Relaxed structures: Si0.125Ge0.875/GaP0.3125Sb0.6875 on In0.25Ga0.75As(110)

Each layer is strained to the substrate's lattice, and an alloy is one quasirandom cell.

Bulk Si0.125Ge0.875, strained in its (110) plane (28 Ge and 4 Si atoms), relaxed in r2SCAN+rVV10:
32
Lattice="8.1459 0 0 0 11.52 0 0 0 7.8726" pbc="T T T"
Si 0.005 0.021 1.01
Ge 2.032 4.326 0.988
Ge 6.115 4.323 0.988
Ge 4.069 5.749 0.989
Ge 0.005 5.756 0.984
Ge 2.005 10.124 0.989
Ge 6.142 10.12 0.989
Ge 4.069 11.517 0.985
Si 0.009 1.426 2.936
Ge 4.065 1.451 2.96
Ge 6.142 2.832 2.953
Ge 2.004 2.861 2.974
Ge 0.009 7.212 2.961
Ge 4.064 7.218 2.956
Ge 6.114 8.629 2.954
Ge 2.032 8.66 2.975
Si 2.027 4.315 4.915
Ge 6.119 4.318 4.915
Ge 0.03 5.725 4.92
Ge 4.044 5.72 4.915
Si 2.032 10.095 4.916
Ge 6.113 10.097 4.917
Ge 0.029 11.506 4.894
Ge 4.043 11.486 4.92
Ge 0.009 1.429 6.906
Ge 4.064 1.452 6.88
Ge 2.031 2.887 6.866
Ge 6.114 2.856 6.887
Ge 0.009 7.212 6.88
Ge 4.064 7.216 6.884
Ge 6.118 8.635 6.888
Ge 2.027 8.666 6.867

A superlattice of the two layers (32 Ga, 56 Ge, 10 P, 22 Sb and 8 Si atoms), relaxed in r2SCAN:
128
Lattice="8.1459 0 0 0 11.52 0 0 0 32.678" pbc="T T T"
Ge 6.119 4.347 0.947
Ge 2.028 4.353 1.029
Ge 1.996 10.151 1.001
Si 8.143 0.028 1.087
Ge 4.075 5.734 1.074
Ge 8.144 5.734 1.141
Ge 6.153 10.161 1.055
Ge 4.079 11.499 1.119
Ge 6.139 2.867 2.937
Si 0.014 1.485 2.965
Ge 4.058 1.508 3.018
Ge 2.005 2.911 3.022
Ge 0.014 7.277 3.029
Ge 4.061 7.281 2.982
Ge 2.031 8.721 3.008
Ge 6.117 8.672 3.003
Ge 0.029 0.032 4.924
Ge 6.119 4.357 4.918
Ge 4.043 5.763 4.937
Ge 4.044 0.01 4.965
Si 2.029 4.359 4.962
Ge 0.032 5.763 4.96
Si 2.033 10.142 4.955
Ge 6.113 10.141 4.96
Ge 0.009 1.478 6.943
Ge 4.065 1.501 6.917
Ge 2.033 2.934 6.915
Ge 6.114 2.907 6.917
Ge 0.009 7.245 6.915
Ge 4.065 7.252 6.918
Ge 2.026 8.703 6.898
Ge 6.121 8.672 6.925
Ge 4.071 0.036 8.881
Si 0.005 0.064 8.919
Ge 2.032 4.361 8.924
Ge 6.115 4.359 8.919
Ge 0.006 5.797 8.893
Ge 4.068 5.792 8.91
Ge 2.004 10.169 8.886
Ge 6.144 10.165 8.887
Ge 0.009 7.27 10.849
Si 0.009 1.448 10.864
Ge 4.066 1.469 10.865
Ge 2.006 2.877 10.908
Ge 6.141 2.851 10.896
Ge 4.065 7.277 10.873
Ge 2.03 8.722 10.88
Ge 6.117 8.691 10.856
Ge 4.043 0.023 12.847
Si 2.028 4.372 12.818
Ge 6.119 4.373 12.849
Ge 0.033 5.757 12.771
Ge 4.041 5.754 12.816
Si 2.032 10.141 12.839
Ge 6.114 10.141 12.836
Ge 0.03 0.048 12.859
Ge 6.123 8.515 14.678
Ge 2.023 8.573 14.681
Ge 4.054 1.538 14.791
Ge 2.038 2.971 14.792
Ge 0.017 7.128 14.774
Ge 4.057 7.139 14.849
Ge 0.017 1.522 14.877
Ge 6.106 2.925 14.854
Ga 4.072 0.065 16.679
Ga 0 5.587 16.671
P 2.027 4.28 16.789
P 6.123 4.28 16.844
Ga 4.08 5.659 16.847
Sb 6.109 10.034 16.803
Ga 8.136 0.159 16.91
Sb 2.031 10.024 16.869
Ga 1.904 2.868 18.726
Sb 4.091 1.479 18.84
Sb 8.124 7.02 18.845
P 8.114 1.516 18.864
Ga 6.222 2.978 18.899
P 4.114 6.982 18.872
Ga 2.202 8.379 18.9
Ga 5.958 8.449 18.852
Ga 0.006 0.14 20.812
Ga 4.209 5.677 20.86
Sb 2.029 10.015 20.938
Sb 6.115 10.032 20.933
Ga 4.064 0.055 20.996
Sb 2.034 4.244 20.959
P 6.103 4.252 20.973
Ga 7.997 5.611 20.992
Sb 4.094 1.488 23.15
Sb 8.127 1.459 23.136
Ga 6.107 3.09 23.121
Sb 4.1 7.046 23.127
Sb 8.122 7.029 23.142
Ga 2.016 8.589 23.114
Ga 6.134 8.636 23.13
Ga 2.04 3.003 23.276
Ga 4.089 0.005 25.252
P 2.033 4.28 25.271
P 6.116 4.263 25.253
Ga 8.137 5.517 25.256
Sb 2.024 10.009 25.298
Sb 6.118 10.007 25.306
Ga 8.12 0.104 25.412
Ga 4.092 5.586 25.358
Ga 1.901 2.887 27.192
Sb 4.082 1.504 27.34
P 8.118 1.534 27.302
Ga 6.221 2.979 27.303
P 4.104 6.981 27.316
Ga 5.96 8.421 27.34
Sb 8.138 7.026 27.359
Ga 2.206 8.395 27.353
Ga 0.002 0.101 29.216
Ga 4.207 5.689 29.315
Sb 2.033 4.24 29.435
P 6.109 4.257 29.375
Sb 2.03 10.001 29.405
Sb 6.114 10.009 29.41
Ga 4.068 0.03 29.465
Ga 8.001 5.625 29.52
Sb 8.118 1.414 31.541
Ga 6.115 3.101 31.498
Sb 4.106 7.18 31.531
Sb 4.105 1.455 31.629
Sb 8.112 7.156 31.631
Ga 2.031 2.966 31.716
Ga 2.018 8.734 31.693
Ga 6.128 8.802 31.735
